Crystal record: CeHCl2 (P63/mmc)

This crystal was built from LaHCl2 (P63/mmc; itself a constructed crystal) by replacing La by Ce.

Structure relaxed by rVV10 in our DFT code. Also run on that structure: LDA+U+SOC (VASP; U = 5 eV on Ce f). Relaxed separately: the hybrid HSE06+D3(BJ) (our DFT code) and LDA (VASP).

Computing times, on virtual CPUs of a shared AMD EPYC server
Method | k-points | One run
rVV10 (our DFT code) | 10×10×3 | 45 s on 1 CPU
LDA (VASP) | 10×10×3 | not given
LDA+U+SOC (VASP) | 10×10×3 | not given
r2SCAN+D3(BJ) (our DFT code) | 10×10×3 | 46 s on 2 CPUs
TM (VASP) | 10×10×3 | not given
HSE06+D3(BJ) (our DFT code) | 10×10×3 | 2.6 min on 8 CPUs
One run is the wall time to compute the 8-atom cell from scratch, at fixed geometry with those k-points, plus any analysis of its bands, orbitals and charges, which differs between methods.

HSE06+D3(BJ) (our DFT code): In tests on layered crystals, this functional made a layer's own lattice about 1% too small, and put the layers about 3% too close. The density of states is a broadened average over interpolated bands, and can be 20% or more from the value at the Fermi level itself. The spins were started parallel, and another order may lie lower. The geometry comes from the rVV10 functional, which tends to make lattice constants too large, by up to about 3%. A review of the runs doubts the band gap and spin moment per atom from LDA+U+SOC (VASP), as the run may have ended in a false, metastable or unconverged electronic or spin state.

The crystal is hexagonal (P63/mmc). Its primitive cell in extended XYZ format, in Å:
8
Lattice="1.9927 -3.4515 0 1.9927 3.4515 0 0 0 12.7367" pbc="T T T"
H 1.993 1.151 3.184
H 1.993 -1.151 9.553
Cl 1.993 1.151 7.76
Cl 1.993 -1.151 4.976
Cl 1.993 -1.151 1.392
Cl 1.993 1.151 11.345
Ce 0 0 3.184
Ce 0 0 9.553

At 0 K, rVV10 in the program VASP finds no imaginary vibration at the zone centre.

Property | rVV10 | LDA+U+SOC | HSE06+D3(BJ) | LDA
Band gap (eV) | 0.00 | 3.09 | n/a | 0.00
Formation energy (eV/atom) | −1.887 | n/a | −2.137 | −1.835
Spin moment per atom (μB) | 0.25 | 0.00 | 0.25 | 0.25
Volume per atom (Å³) | 21.90 | n/a | 20.98 | 20.28
Density of states at E_F (states/eV per atom) | 1.55 | n/a | n/a | 2.01

It has no band gap in rVV10, and the states at the Fermi level are mainly Ce f.